Relaxed surfaces of ScTi5N4 (C2/m)

Miller indices refer to the conventional cell with roughly a = 13.0 Å, b = 3.1 Å, c = 6.2 Å, beta = 105.1°. A slab's termination, or an adsorbate's site, needn't be the most stable one. Unless it was free, the lattice is the bulk crystal's, which may come from another functional.

A (100) slab (8 N, 2 Sc and 10 Ti atoms), relaxed in RPBE with the first 7 atoms held:
20
Lattice="3.0775 0 0 0 6.2101 0 0 0 25.5017" pbc="T T F"
Ti 1.539 1.417 11.644
N 0 2.838 11.648
Ti 1.539 4.288 11.753
N 1.539 1.183 13.749
Sc 0 2.813 13.815
Ti 0 5.918 13.815
N 1.539 4.443 13.881
N 0 2.841 7.491
Sc 1.539 4.495 7.492
N 0 6.126 7.587
Ti 1.539 1.391 7.778
Ti 0 3.062 9.607
N 1.539 4.481 9.637
Ti 0 5.881 9.713
Ti 1.539 1.34 15.909
N 0 2.8 15.973
Ti 1.539 4.246 15.957
Ti 0 6.017 17.803
Ti 0 2.585 17.985
N 1.539 1.19 18.113

A (100) slab with CO added as an adsorbate (1 C, 16 N, 1 O, 4 Sc and 20 Ti atoms), relaxed in RPBE with the first 28 atoms held:
42
Lattice="6.1549 0 0 0 6.2101 0 0 0 25.5017" pbc="T T F"
N 0 2.841 6.241
N 3.077 2.841 6.241
Sc 1.539 4.495 6.242
Sc 4.616 4.495 6.242
N 0 6.126 6.337
N 3.077 6.126 6.337
Ti 1.539 1.391 6.528
Ti 4.616 1.391 6.528
Ti 0 3.062 8.357
Ti 3.077 3.062 8.357
N 1.539 4.481 8.387
N 4.616 4.481 8.387
Ti 0 5.881 8.463
Ti 3.077 5.881 8.463
Ti 1.539 1.417 10.394
Ti 4.616 1.417 10.394
N 0 2.838 10.398
N 3.077 2.838 10.398
Ti 1.539 4.288 10.503
Ti 4.616 4.288 10.503
N 1.539 1.183 12.499
N 4.616 1.183 12.499
Sc 0 2.813 12.565
Sc 3.077 2.813 12.565
N 1.539 4.443 12.631
N 4.616 4.443 12.631
Ti 0 5.918 12.565
Ti 3.077 5.918 12.565
Ti 1.538 1.345 14.632
Ti 4.622 1.341 14.674
N 0.002 2.786 14.715
N 3.078 2.782 14.742
Ti 1.535 4.235 14.733
Ti 4.612 4.233 14.687
Ti 0.041 5.969 16.533
Ti 0.038 2.645 16.726
Ti 3.019 5.943 16.706
N 1.539 1.208 16.795
N 4.581 1.191 16.85
Ti 3.009 2.704 16.79
C 1.432 4.329 17.022
O 2.59 4.373 17.921

A (100) slab (8 N, 2 Sc and 10 Ti atoms), relaxed in RPBE with the first 10 atoms held:
20
Lattice="3.0775 0 0 0 6.2101 0 0 0 25.5017" pbc="T T F"
N 0 2.841 6.241
Sc 1.539 4.495 6.242
N 0 6.126 6.337
Ti 1.539 1.391 6.528
Ti 0 3.062 8.357
N 1.539 4.481 8.387
Ti 0 5.881 8.463
Ti 1.539 1.417 10.394
N 0 2.838 10.398
Ti 1.539 4.288 10.503
N 1.539 1.194 12.523
Ti 0 5.935 12.55
Sc 0 2.814 12.571
N 1.539 4.454 12.605
Ti 1.539 1.356 14.667
N 0 2.819 14.726
Ti 1.539 4.267 14.696
Ti 0 6.036 16.557
Ti 0 2.603 16.737
N 1.539 1.207 16.87

A (100) slab with H added as an adsorbate (1 H, 16 N, 4 Sc and 20 Ti atoms), relaxed in RPBE with the first 20 atoms held:
41
Lattice="6.1549 0 0 0 6.2101 0 0 0 25.5017" pbc="T T F"
N 0 2.841 6.241
N 3.077 2.841 6.241
Sc 1.539 4.495 6.242
Sc 4.616 4.495 6.242
N 0 6.126 6.337
N 3.077 6.126 6.337
Ti 1.539 1.391 6.528
Ti 4.616 1.391 6.528
Ti 0 3.062 8.357
Ti 3.077 3.062 8.357
N 1.539 4.481 8.387
N 4.616 4.481 8.387
Ti 0 5.881 8.463
Ti 3.077 5.881 8.463
Ti 1.539 1.417 10.394
Ti 4.616 1.417 10.394
N 0 2.838 10.398
N 3.077 2.838 10.398
Ti 1.539 4.288 10.503
Ti 4.616 4.288 10.503
N 1.539 1.195 12.522
N 4.616 1.196 12.521
Ti 0 5.935 12.546
Ti 3.078 5.935 12.546
Sc 3.08 2.818 12.571
Sc 6.153 2.818 12.571
N 1.539 4.454 12.607
N 4.616 4.454 12.602
Ti 4.616 1.348 14.659
Ti 1.539 1.351 14.661
N 0.001 2.817 14.722
N 3.077 2.817 14.722
Ti 1.539 4.268 14.693
Ti 4.616 4.279 14.704
Ti 0.01 6.05 16.562
Ti 3.067 6.05 16.562
Ti 0.002 2.602 16.726
Ti 3.075 2.602 16.726
H 4.616 4.273 16.743
N 1.539 1.214 16.874
N 4.616 1.206 16.884

A (100) slab with H added as an adsorbate (1 H, 16 N, 4 Sc and 20 Ti atoms), relaxed in RPBE with the first 20 atoms held:
41
Lattice="6.1549 0 0 0 6.2101 0 0 0 25.5017" pbc="T T F"
N 0 2.841 6.241
N 3.077 2.841 6.241
Sc 1.539 4.495 6.242
Sc 4.616 4.495 6.242
N 0 6.126 6.337
N 3.077 6.126 6.337
Ti 1.539 1.391 6.528
Ti 4.616 1.391 6.528
Ti 0 3.062 8.357
Ti 3.077 3.062 8.357
N 1.539 4.481 8.387
N 4.616 4.481 8.387
Ti 0 5.881 8.463
Ti 3.077 5.881 8.463
Ti 1.539 1.417 10.394
Ti 4.616 1.417 10.394
N 0 2.838 10.398
N 3.077 2.838 10.398
Ti 1.539 4.288 10.503
Ti 4.616 4.288 10.503
N 1.539 1.198 12.527
N 4.616 1.198 12.527
Ti 0 5.943 12.549
Ti 3.077 5.938 12.55
Sc 0 2.819 12.575
Sc 3.077 2.813 12.564
N 1.538 4.458 12.599
N 4.617 4.458 12.599
Ti 1.542 1.369 14.673
Ti 4.613 1.369 14.673
N 0 2.825 14.745
N 3.077 2.823 14.716
Ti 1.549 4.273 14.68
Ti 4.605 4.273 14.68
Ti 3.077 6.052 16.54
Ti 3.077 2.607 16.73
Ti 0 5.975 16.663
Ti 0 2.699 16.787
N 1.529 1.227 16.864
N 4.626 1.227 16.864
H 0 4.361 17.791

A (100) slab with S added as an adsorbate (16 N, 1 S, 4 Sc and 20 Ti atoms), relaxed in RPBE with the first 20 atoms held:
41
Lattice="6.1549 0 0 0 6.2101 0 0 0 25.5017" pbc="T T F"
N 0 2.841 6.241
N 3.077 2.841 6.241
Sc 1.539 4.495 6.242
Sc 4.616 4.495 6.242
N 0 6.126 6.337
N 3.077 6.126 6.337
Ti 1.539 1.391 6.528
Ti 4.616 1.391 6.528
Ti 0 3.062 8.357
Ti 3.077 3.062 8.357
N 1.539 4.481 8.387
N 4.616 4.481 8.387
Ti 0 5.881 8.463
Ti 3.077 5.881 8.463
Ti 1.539 1.417 10.394
Ti 4.616 1.417 10.394
N 0 2.838 10.398
N 3.077 2.838 10.398
Ti 1.539 4.288 10.503
Ti 4.616 4.288 10.503
N 1.539 1.194 12.508
N 4.616 1.195 12.513
Sc 0.001 2.816 12.565
Sc 3.077 2.816 12.565
N 1.539 4.449 12.61
N 4.616 4.449 12.602
Ti 0.002 5.931 12.567
Ti 3.075 5.931 12.567
Ti 1.539 1.35 14.623
Ti 4.616 1.35 14.643
N 0.001 2.803 14.725
N 3.076 2.803 14.725
Ti 1.539 4.254 14.703
Ti 4.616 4.262 14.681
Ti 3.082 6.02 16.543
Ti 6.15 6.02 16.543
Ti 0.004 2.555 16.736
Ti 3.073 2.555 16.736
N 1.539 1.191 16.765
N 4.616 1.18 16.867
S 1.538 4.325 17.454

A (100) slab with Cl added as an adsorbate (1 Cl, 16 N, 4 Sc and 20 Ti atoms), relaxed in RPBE with the first 20 atoms held:
41
Lattice="6.1549 0 0 0 6.2101 0 0 0 25.5017" pbc="T T F"
N 0 2.841 6.241
N 3.077 2.841 6.241
Sc 1.539 4.495 6.242
Sc 4.616 4.495 6.242
N 0 6.126 6.337
N 3.077 6.126 6.337
Ti 1.539 1.391 6.528
Ti 4.616 1.391 6.528
Ti 0 3.062 8.357
Ti 3.077 3.062 8.357
N 1.539 4.481 8.387
N 4.616 4.481 8.387
Ti 0 5.881 8.463
Ti 3.077 5.881 8.463
Ti 1.539 1.417 10.394
Ti 4.616 1.417 10.394
N 0 2.838 10.398
N 3.077 2.838 10.398
Ti 1.539 4.288 10.503
Ti 4.616 4.288 10.503
N 1.539 1.2 12.532
N 4.616 1.198 12.523
Ti 0.001 5.942 12.544
Ti 3.076 5.942 12.544
Sc 0.004 2.815 12.569
Sc 3.074 2.815 12.569
N 1.539 4.462 12.607
N 4.616 4.45 12.593
Ti 4.616 4.277 14.633
Ti 1.539 1.379 14.672
Ti 4.616 1.356 14.672
N 3.082 2.825 14.732
N 6.151 2.825 14.732
Ti 1.539 4.28 14.708
Ti 3.078 6.045 16.612
Ti 6.154 6.045 16.612
Ti 3.09 2.636 16.767
Ti 6.143 2.636 16.767
N 1.539 1.236 16.861
N 4.616 1.235 16.856
Cl 4.616 4.323 18.207

A (100) slab with Cl added as an adsorbate (1 Cl, 16 N, 4 Sc and 20 Ti atoms), relaxed in RPBE with the first 20 atoms held:
41
Lattice="6.1549 0 0 0 6.2101 0 0 0 25.5017" pbc="T T F"
N 0 2.841 6.241
N 3.077 2.841 6.241
Sc 1.539 4.495 6.242
Sc 4.616 4.495 6.242
N 0 6.126 6.337
N 3.077 6.126 6.337
Ti 1.539 1.391 6.528
Ti 4.616 1.391 6.528
Ti 0 3.062 8.357
Ti 3.077 3.062 8.357
N 1.539 4.481 8.387
N 4.616 4.481 8.387
Ti 0 5.881 8.463
Ti 3.077 5.881 8.463
Ti 1.539 1.417 10.394
Ti 4.616 1.417 10.394
N 0 2.838 10.398
N 3.077 2.838 10.398
Ti 1.539 4.288 10.503
Ti 4.616 4.288 10.503
N 1.54 1.199 12.527
N 4.615 1.199 12.527
Ti 0 5.941 12.542
Sc 0 2.822 12.575
Sc 3.077 2.815 12.565
N 1.538 4.461 12.602
N 4.617 4.461 12.602
Ti 3.077 5.937 12.56
Ti 1.535 1.369 14.664
Ti 4.62 1.368 14.664
N 3.077 2.818 14.713
Ti 1.543 4.265 14.693
Ti 4.612 4.265 14.692
N 0 2.828 14.752
Ti 3.077 6.052 16.478
Ti 3.078 2.595 16.718
Ti 0 6.011 16.705
Ti 0 2.668 16.811
N 1.529 1.221 16.851
N 4.626 1.22 16.851
Cl 6.142 4.345 18.662

A (100) slab with S added as an adsorbate (16 N, 1 S, 4 Sc and 20 Ti atoms), relaxed in r2SCAN with the first 20 atoms held:
41
Lattice="6.0901 0 0 0 6.1516 0 0 0 25.3872" pbc="T T F"
Sc 1.523 1.106 6.239
Sc 4.568 1.106 6.239
N 0 2.747 6.255
N 3.045 2.747 6.255
N 0 5.645 6.352
N 3.045 5.645 6.352
Ti 1.523 4.185 6.541
Ti 4.568 4.185 6.541
Ti 0 2.53 8.336
Ti 3.045 2.53 8.336
N 1.523 1.124 8.365
N 4.568 1.124 8.365
Ti 0 5.886 8.458
Ti 3.045 5.886 8.458
Ti 1.523 4.159 10.34
Ti 4.568 4.159 10.34
N 0 2.745 10.354
N 3.045 2.745 10.354
Ti 1.523 1.304 10.461
Ti 4.568 1.304 10.461
N 1.523 4.375 12.442
N 4.568 4.376 12.437
N 1.523 1.155 12.535
N 4.568 1.154 12.542
Sc 0 2.77 12.496
Sc 3.045 2.77 12.496
Ti 3.047 5.835 12.5
Ti 6.088 5.835 12.5
Ti 1.523 4.23 14.548
Ti 4.568 4.228 14.528
Ti 1.523 1.338 14.597
Ti 4.568 1.344 14.618
N 3.047 2.786 14.633
N 6.088 2.786 14.633
Ti 0.006 5.749 16.42
Ti 3.039 5.749 16.42
Ti 3.047 3.02 16.625
Ti 6.089 3.02 16.625
N 4.568 4.371 16.639
N 1.523 4.384 16.745
S 4.567 1.27 17.317

A (11-2) slab with S added as an adsorbate (16 N, 1 S, 4 Sc and 20 Ti atoms), relaxed in r2SCAN with the first 20 atoms held:
41
Lattice="6.6277 0 0 2.9656 8.1324 0 0 0 21.5528" pbc="T T F"
N 4.588 0.755 6.217
N 7.326 2.156 6.193
N 2.231 6.006 6.197
N 4.995 7.422 6.191
Sc 9.579 8.13 6.259
Ti 2.628 1.253 6.424
Ti 5.354 2.655 6.406
Ti 4.224 5.557 6.365
Ti 6.953 6.879 6.36
Ti 8.109 4.097 6.452
Ti 4.686 0.7 8.369
N 5.318 2.724 8.431
N 8.031 4.128 8.4
Ti 8.852 6.114 8.448
Ti 4.953 7.475 8.364
N 2.719 1.306 8.466
Sc 7.326 2.001 8.474
Ti 3.355 3.315 8.534
Ti 5.976 4.711 8.506
N 2.958 8.067 8.469
Ti 2.733 1.365 10.514
Ti 5.366 2.742 10.522
N 3.402 3.336 10.647
Sc 8.026 4.067 10.572
N 6 4.76 10.595
N 8.733 6.147 10.592
Ti 9.564 8.061 10.605
N 7.314 1.944 10.668
Ti 4.036 5.343 10.687
Ti 6.723 6.744 10.653
Ti 6.108 4.819 12.608
Ti 4.489 0.493 12.74
Ti 7.317 1.943 12.659
Ti 3.33 3.398 12.701
N 6.458 0.047 12.816
N 7.995 3.974 12.811
N 4.14 5.301 12.846
Sc 8.758 6.071 12.775
N 6.713 6.738 12.778
Ti 4.764 7.365 12.814
S 2.65 1.353 14.057

A (100) slab with Cl added as an adsorbate (1 Cl, 16 N, 4 Sc and 20 Ti atoms), relaxed in r2SCAN with the first 20 atoms held:
41
Lattice="6.0901 0 0 0 6.1516 0 0 0 25.3872" pbc="T T F"
Sc 1.523 1.106 6.239
Sc 4.568 1.106 6.239
N 0 2.747 6.255
N 3.045 2.747 6.255
N 0 5.645 6.352
N 3.045 5.645 6.352
Ti 1.523 4.185 6.541
Ti 4.568 4.185 6.541
Ti 0 2.53 8.336
Ti 3.045 2.53 8.336
N 1.523 1.124 8.365
N 4.568 1.124 8.365
Ti 0 5.886 8.458
Ti 3.045 5.886 8.458
Ti 1.523 4.159 10.34
Ti 4.568 4.159 10.34
N 0 2.745 10.354
N 3.045 2.745 10.354
Ti 1.523 1.304 10.461
Ti 4.568 1.304 10.461
N 1.523 1.139 12.541
N 4.568 1.152 12.528
Sc 0.004 2.77 12.5
Sc 3.041 2.77 12.5
N 1.523 4.369 12.462
N 4.568 4.371 12.455
Ti 0.001 5.824 12.472
Ti 3.044 5.824 12.472
Ti 4.568 1.322 14.549
Ti 1.523 1.317 14.626
N 3.049 2.764 14.637
N 6.086 2.764 14.637
Ti 1.523 4.199 14.579
Ti 4.568 4.223 14.579
Ti 3.049 5.72 16.494
Ti 6.086 5.72 16.494
Ti 3.055 2.926 16.652
Ti 6.08 2.926 16.652
N 1.523 4.322 16.737
N 4.568 4.318 16.737
Cl 4.568 1.243 18.012

A (100) slab with Cl added as an adsorbate (1 Cl, 16 N, 4 Sc and 20 Ti atoms), relaxed in r2SCAN with the first 20 atoms held:
41
Lattice="6.0901 0 0 0 6.1516 0 0 0 25.3872" pbc="T T F"
Sc 1.523 1.106 6.239
Sc 4.568 1.106 6.239
N 0 2.747 6.255
N 3.045 2.747 6.255
N 0 5.645 6.352
N 3.045 5.645 6.352
Ti 1.523 4.185 6.541
Ti 4.568 4.185 6.541
Ti 0 2.53 8.336
Ti 3.045 2.53 8.336
N 1.523 1.124 8.365
N 4.568 1.124 8.365
Ti 0 5.886 8.458
Ti 3.045 5.886 8.458
Ti 1.523 4.159 10.34
Ti 4.568 4.159 10.34
N 0 2.745 10.354
N 3.045 2.745 10.354
Ti 1.523 1.304 10.461
Ti 4.568 1.304 10.461
N 1.522 1.141 12.536
N 4.568 1.141 12.536
Sc 0 2.763 12.507
Sc 3.045 2.769 12.496
N 1.524 4.37 12.457
N 4.566 4.37 12.457
Ti 0 5.826 12.471
Ti 3.045 5.83 12.49
Ti 1.526 1.333 14.614
Ti 4.564 1.333 14.614
N 3.045 2.769 14.62
Ti 1.52 4.211 14.569
Ti 4.57 4.211 14.569
N 0 2.763 14.656
Ti 3.045 5.714 16.359
Ti 3.045 2.974 16.606
Ti 0 5.755 16.582
Ti 0 2.89 16.694
N 1.512 4.338 16.729
N 4.578 4.338 16.729
Cl 0 1.23 18.509

A (11-2) slab with Cl added as an adsorbate (1 Cl, 16 N, 4 Sc and 20 Ti atoms), relaxed in r2SCAN with the first 20 atoms held:
41
Lattice="6.6277 0 0 2.9656 8.1324 0 0 0 21.5528" pbc="T T F"
N 4.588 0.755 6.217
N 7.326 2.156 6.193
N 2.231 6.006 6.197
N 4.995 7.422 6.191
Sc 9.579 8.13 6.259
Ti 2.628 1.253 6.424
Ti 5.354 2.655 6.406
Ti 4.224 5.557 6.365
Ti 6.953 6.879 6.36
Ti 8.109 4.097 6.452
Ti 4.686 0.7 8.369
N 5.318 2.724 8.431
N 8.031 4.128 8.4
Ti 8.852 6.114 8.448
Ti 4.953 7.475 8.364
N 2.719 1.306 8.466
Sc 7.326 2.001 8.474
Ti 3.355 3.315 8.534
Ti 5.976 4.711 8.506
N 2.958 8.067 8.469
Ti 2.736 1.374 10.534
Ti 5.361 2.747 10.522
N 3.406 3.349 10.632
Sc 8.03 4.068 10.572
N 6.008 4.764 10.585
N 8.732 6.143 10.585
Ti 9.538 8.064 10.611
N 7.312 1.944 10.66
Ti 4.044 5.366 10.676
Ti 6.732 6.744 10.683
Ti 0.709 1.944 12.62
Ti 6.115 4.801 12.607
Ti 4.517 0.499 12.733
Ti 3.368 3.395 12.661
N 6.476 0.042 12.848
N 8.011 3.938 12.838
N 4.144 5.302 12.841
Sc 8.748 6.055 12.782
N 6.707 6.746 12.836
Ti 4.738 7.287 12.776
Cl 2.678 1.358 14.293

A (11-2) slab with Cl added as an adsorbate (1 Cl, 16 N, 4 Sc and 20 Ti atoms), relaxed in r2SCAN with the first 20 atoms held:
41
Lattice="6.6277 0 0 2.9656 8.1324 0 0 0 21.5528" pbc="T T F"
N 4.588 0.755 6.217
N 7.326 2.156 6.193
N 2.231 6.006 6.197
N 4.995 7.422 6.191
Sc 9.579 8.13 6.259
Ti 2.628 1.253 6.424
Ti 5.354 2.655 6.406
Ti 4.224 5.557 6.365
Ti 6.953 6.879 6.36
Ti 8.109 4.097 6.452
Ti 4.686 0.7 8.369
N 5.318 2.724 8.431
N 8.031 4.128 8.4
Ti 8.852 6.114 8.448
Ti 4.953 7.475 8.364
N 2.719 1.306 8.466
Sc 7.326 2.001 8.474
Ti 3.355 3.315 8.534
Ti 5.976 4.711 8.506
N 2.958 8.067 8.469
Ti 5.359 2.767 10.529
Ti 2.774 1.357 10.569
N 7.32 1.938 10.65
N 3.406 3.342 10.642
Sc 8.03 4.07 10.573
N 6.003 4.763 10.576
N 8.722 6.141 10.592
Ti 9.453 8.089 10.589
Ti 4.031 5.378 10.67
Ti 6.734 6.729 10.66
Ti 7.233 1.975 12.557
Ti 6.094 4.835 12.59
Ti 3.379 3.401 12.69
Ti 4.708 7.307 12.651
N 6.478 0.055 12.835
Ti 4.474 0.511 12.814
N 8.016 3.907 12.848
N 4.134 5.314 12.826
Sc 8.732 6.063 12.788
N 6.687 6.788 12.841
Cl 4.048 2.062 14.657

A (100) slab with N added as an adsorbate (17 N, 4 Sc and 20 Ti atoms), relaxed in RPBE with the first 28 atoms held:
41
Lattice="6.1549 0 0 0 6.2101 0 0 0 25.5017" pbc="T T F"
N 0 2.841 6.241
N 3.077 2.841 6.241
Sc 1.539 4.495 6.242
Sc 4.616 4.495 6.242
N 0 6.126 6.337
N 3.077 6.126 6.337
Ti 1.539 1.391 6.528
Ti 4.616 1.391 6.528
Ti 0 3.062 8.357
Ti 3.077 3.062 8.357
N 1.539 4.481 8.387
N 4.616 4.481 8.387
Ti 0 5.881 8.463
Ti 3.077 5.881 8.463
Ti 1.539 1.417 10.394
Ti 4.616 1.417 10.394
N 0 2.838 10.398
N 3.077 2.838 10.398
Ti 1.539 4.288 10.503
Ti 4.616 4.288 10.503
N 1.539 1.183 12.499
N 4.616 1.183 12.499
Sc 0 2.813 12.565
Sc 3.077 2.813 12.565
N 1.539 4.443 12.631
N 4.616 4.443 12.631
Ti 0 5.918 12.565
Ti 3.077 5.918 12.565
Ti 4.616 1.334 14.642
Ti 1.538 1.341 14.672
N 0 2.793 14.728
N 3.076 2.793 14.728
Ti 4.616 4.242 14.715
Ti 1.538 4.261 14.68
Ti 3.155 5.963 16.587
Ti 6.077 5.964 16.588
Ti 3.151 2.675 16.73
Ti 6.079 2.677 16.73
N 4.616 1.222 16.828
N 1.538 1.211 16.854
N 4.615 4.343 16.866

A (11-2) slab (16 N, 4 Sc and 20 Ti atoms), relaxed in RPBE:
40
Lattice="6.7026 0 0 2.9867 8.2176 0 0 0 21.6326" pbc="T T F"
N 7.41 2.179 7.434
N 2.244 6.068 7.446
N 5.038 7.494 7.447
N 4.638 0.759 7.464
Sc 9.674 8.212 7.522
Ti 4.253 5.62 7.638
Ti 7.021 6.954 7.627
Ti 2.657 1.257 7.69
Ti 5.425 2.668 7.668
Ti 8.195 4.141 7.722
Ti 4.74 0.717 9.644
Ti 4.989 7.561 9.645
N 5.377 2.756 9.709
N 8.123 4.17 9.679
Ti 8.941 6.185 9.731
N 2.748 1.315 9.753
Sc 7.407 2.021 9.754
Ti 3.392 3.343 9.818
Ti 6.052 4.755 9.784
N 2.976 8.154 9.751
Ti 2.77 1.39 11.849
Ti 5.43 2.802 11.815
N 3.445 3.389 11.924
Sc 8.117 4.123 11.878
N 6.074 4.83 11.879
N 8.832 6.209 11.881
Ti 9.57 8.177 11.901
N 7.401 1.974 11.954
Ti 4.082 5.427 11.988
Ti 6.82 6.802 11.987
Ti 7.329 2.003 13.911
Ti 6.165 4.888 13.942
Ti 4.569 0.525 13.994
Ti 3.398 3.476 13.965
Ti 4.788 7.408 14.006
Sc 8.837 6.15 14.111
N 6.578 0.077 14.186
N 8.115 3.965 14.198
N 4.184 5.386 14.168
N 6.771 6.868 14.185

A (11-2) slab with N added as an adsorbate (17 N, 4 Sc and 20 Ti atoms), relaxed in RPBE with the first 20 atoms held:
41
Lattice="6.7026 0 0 2.9867 8.2176 0 0 0 21.6326" pbc="T T F"
N 4.638 0.759 6.214
N 7.41 2.179 6.184
N 2.244 6.068 6.196
N 5.038 7.494 6.197
Sc 9.674 8.212 6.272
Ti 2.657 1.257 6.44
Ti 5.425 2.668 6.418
Ti 4.253 5.62 6.388
Ti 7.021 6.954 6.377
Ti 8.195 4.141 6.472
Ti 4.74 0.717 8.394
N 8.123 4.17 8.429
Ti 4.989 7.561 8.395
N 2.748 1.315 8.503
Sc 7.407 2.021 8.504
N 5.377 2.756 8.459
Ti 6.052 4.755 8.534
Ti 8.941 6.185 8.481
N 2.976 8.154 8.501
Ti 3.392 3.343 8.568
Ti 2.715 1.393 10.63
Ti 5.436 2.8 10.551
Sc 8.11 4.133 10.623
N 6.071 4.825 10.647
Ti 9.618 8.155 10.631
N 7.377 1.992 10.701
N 3.433 3.386 10.684
Ti 4.091 5.409 10.748
N 8.853 6.204 10.652
Ti 6.843 6.797 10.693
Ti 4.551 0.52 12.728
Ti 0.754 1.954 12.686
Ti 3.31 3.358 12.706
Ti 6.157 4.922 12.697
Ti 4.884 7.566 12.722
N 6.585 0.077 12.9
N 2.666 1.346 12.873
N 8.08 4.001 12.922
N 4.204 5.343 12.904
Sc 8.898 6.152 12.866
N 6.822 6.835 12.897
